Relaxed structures: Imm2 SrSi6N8(100) on R-3c Ga2O3(10-11)

1 cell of SrSi6N8(100) on 2 of Ga2O3(10-11), with [001] along [1-210]; the film is strained by +3.7% and +1.4% in the plane and −1.0% along its normal. The learned potential PET-MAD placed the film on the substrate, for up to three pairs of terminations. DFT then relaxed up to 6 Å on each side of the interface, with the rest of the substrate held and the rest of the film rigid, and the same atoms of each slab alone.

The interface (36 Ga, 40 N, 54 O, 30 Si and 5 Sr atoms), relaxed in r2SCAN+rVV10:
165
Lattice="4.9855 0 0 0 9.3991 0 0 0 51.84" pbc="T T F"
O 1.039 4.528 6.601
O 3.531 9.228 6.601
Ga 2.547 3.928 7.345
Ga 0.054 8.627 7.345
O 3.785 2.564 7.453
O 1.293 7.264 7.453
Ga 2.792 0.969 7.809
Ga 0.299 5.668 7.809
O 0.962 0.725 8.092
O 3.454 5.424 8.092
O 1.707 3.15 8.908
O 4.2 7.849 8.908
Ga 0.027 2.318 9.007
Ga 2.52 7.018 9.007
O 3.581 0.952 9.572
O 1.088 5.652 9.572
Ga 2.489 4.293 10.155
Ga 4.981 8.993 10.155
O 4.247 3.575 10.347
O 1.755 8.275 10.347
O 0.776 1.322 10.814
O 3.269 6.022 10.814
Ga 2.5 0.604 11.17
Ga 0.008 5.304 11.17
O 1.485 3.942 11.69
O 3.978 8.642 11.69
Ga 0 2.582 12.064
Ga 2.493 7.282 12.064
O 3.249 1.837 12.44
O 0.756 6.537 12.44
O 4.229 4.328 12.879
O 1.736 9.028 12.879
Ga 2.493 3.583 13.254
Ga 0 8.283 13.254
O 0.98 2.238 13.687
O 3.473 6.938 13.687
Ga 2.493 0.894 14.119
Ga 0 5.593 14.119
O 4.229 0.149 14.495
O 1.736 4.848 14.495
O 3.249 2.64 14.934
O 0.756 7.339 14.934
Ga 0 1.895 15.309
Ga 2.493 6.594 15.309
O 1.513 0.55 15.742
O 4.005 5.249 15.742
Ga 2.493 3.905 16.174
Ga 0 8.604 16.174
O 0.756 3.159 16.55
O 3.249 7.859 16.55
O 4.229 0.951 16.989
O 1.736 5.65 16.989
Ga 2.493 0.206 17.364
Ga 0 4.905 17.364
O 3.473 3.561 17.797
O 0.98 8.26 17.797
Ga 0 2.216 18.229
Ga 2.493 6.915 18.229
O 1.736 1.471 18.605
O 4.229 6.17 18.605
O 0.756 3.962 19.044
O 3.249 8.661 19.044
Ga 2.478 3.227 19.4
Ga 0.003 7.898 19.398
O 1.509 6.596 19.849
O 4.018 1.822 19.872
Ga 2.541 0.55 20.285
Ga 4.951 5.231 20.281
O 3.203 4.505 20.598
O 0.836 9.186 20.638
O 1.753 2.224 21.073
O 4.206 7.013 21.094
Ga 0.022 1.615 21.527
Ga 2.469 6.211 21.51
O 0.884 4.87 21.853
O 3.723 0.095 22.119
Ga 0.212 8.274 22.184
Ga 2.434 3.583 22.288
O 4.11 2.791 22.606
O 1.63 7.348 22.789
O 3.125 5.313 23.136
O 1.183 0.581 23.285
Ga 4.831 4.362 23.495
O 1.456 3.356 23.816
Ga 2.857 9.348 23.811
Ga 2.021 6.38 24.505
Ga 0.836 1.863 24.647
O 0.121 5.892 24.796
O 4.129 0.962 24.964
O 2.823 8.008 25.014
N 4.296 3.523 25.357
Si 3.611 2.134 26.037
Si 4.189 5.098 25.987
N 1.963 1.734 26.198
N 2.547 5.563 26.165
Sr 3.597 8.211 27.377
N 4.525 1.947 27.533
Si 1.589 4.92 27.469
N 4.9 5.47 27.516
Si 1.245 2.499 27.565
N 2.321 5.611 28.897
N 2.089 1.847 28.983
Si 3.841 2.154 29.125
Si 4.035 5.195 29.081
N 1.7 8.385 29.111
N 4.239 3.668 29.741
Si 1.389 0.487 29.833
Si 1.471 6.863 29.814
N 4.646 0.856 30.014
N 4.745 6.474 30.019
Si 3.892 0.16 31.409
N 2.198 0.659 31.41
Sr 1.431 3.649 31.408
N 2.197 6.634 31.408
Si 3.892 7.13 31.405
N 4.683 0.821 32.824
N 4.68 6.467 32.82
Si 1.433 0.45 32.991
N 4.215 3.648 33.036
Si 1.433 6.838 32.992
Si 3.928 2.14 33.716
Si 3.927 5.152 33.722
N 1.722 8.343 33.673
N 2.191 1.767 33.886
N 2.19 5.52 33.887
N 4.689 1.934 35.301
Si 1.4 2.43 35.299
Si 1.399 4.859 35.302
N 4.691 5.358 35.303
Sr 3.923 8.348 35.301
N 2.187 1.768 36.713
N 2.19 5.521 36.717
Si 3.926 2.138 36.885
Si 3.926 5.15 36.884
N 1.722 8.347 36.93
Si 1.434 0.453 37.615
N 4.215 3.644 37.566
Si 1.435 6.84 37.609
N 4.683 0.821 37.78
N 4.684 6.467 37.779
Si 3.892 0.16 39.195
N 2.198 0.659 39.197
Sr 1.431 3.649 39.194
N 2.197 6.634 39.194
Si 3.892 7.13 39.192
N 4.681 0.806 40.613
N 4.681 6.48 40.607
Si 1.44 0.474 40.776
Si 1.44 6.816 40.773
N 4.266 3.643 40.908
Si 3.939 2.119 41.523
Si 3.94 5.169 41.52
N 1.673 8.344 41.48
N 2.2 1.775 41.659
N 2.2 5.513 41.651
Sr 3.931 8.341 42.769
N 4.747 1.815 43.112
N 4.745 5.478 43.107
Si 1.457 2.373 43.18
Si 1.457 4.926 43.178
N 2.308 1.606 44.433
N 2.31 5.691 44.431
Si 3.773 2.33 44.456
Si 3.771 4.961 44.45
N 4.366 3.649 45.228

The strained slab of Imm2 SrSi6N8(100) alone (40 N, 30 Si and 5 Sr atoms), relaxed in r2SCAN+rVV10:
75
Lattice="4.9855 0 0 0 9.3991 0 0 0 33.6" pbc="T T F"
N 4.345 3.642 6.838
Si 3.781 2.336 7.644
Si 3.78 4.949 7.642
N 2.318 1.607 7.68
N 2.318 5.678 7.677
Si 1.471 2.389 8.921
Si 1.471 4.897 8.919
N 4.759 1.843 8.998
N 4.759 5.442 8.995
Sr 3.913 8.341 9.297
N 2.214 1.786 10.454
N 2.214 5.501 10.451
Si 3.955 2.124 10.583
Si 3.954 5.161 10.58
N 1.702 8.343 10.622
N 4.282 3.643 11.217
Si 1.458 0.476 11.32
Si 1.457 6.811 11.318
N 4.699 0.805 11.492
N 4.698 6.481 11.488
Si 3.907 0.157 12.908
N 2.213 0.656 12.909
Sr 1.446 3.646 12.907
N 2.212 6.631 12.906
Si 3.908 7.127 12.904
N 4.698 0.818 14.322
N 4.695 6.464 14.318
Si 1.449 0.447 14.489
N 4.23 3.645 14.535
Si 1.448 6.835 14.491
Si 3.943 2.137 15.215
Si 3.943 5.149 15.22
N 1.738 8.34 15.172
N 2.207 1.764 15.385
N 2.205 5.517 15.385
N 4.705 1.931 16.799
Si 1.415 2.427 16.797
Si 1.414 4.857 16.801
N 4.706 5.355 16.802
Sr 3.939 8.345 16.8
N 2.203 1.765 18.211
N 2.206 5.518 18.215
Si 3.941 2.135 18.384
Si 3.942 5.147 18.382
N 1.738 8.344 18.428
Si 1.45 0.45 19.113
N 4.23 3.641 19.065
Si 1.45 6.837 19.108
N 4.698 0.818 19.278
N 4.699 6.464 19.278
Si 3.907 0.157 20.694
N 2.213 0.656 20.695
Sr 1.446 3.646 20.693
N 2.212 6.631 20.693
Si 3.908 7.127 20.69
N 4.696 0.803 22.111
N 4.697 6.477 22.105
Si 1.455 0.471 22.274
Si 1.455 6.813 22.272
N 4.282 3.64 22.406
Si 3.954 2.116 23.022
Si 3.956 5.166 23.018
N 1.689 8.341 22.979
N 2.216 5.51 23.15
N 2.216 1.772 23.157
Sr 3.947 8.338 24.267
N 4.762 1.812 24.611
N 4.761 5.475 24.606
Si 1.473 2.37 24.679
Si 1.472 4.923 24.677
N 2.324 1.603 25.931
Si 3.786 4.958 25.948
N 2.325 5.688 25.93
Si 3.789 2.327 25.955
N 4.382 3.646 26.726
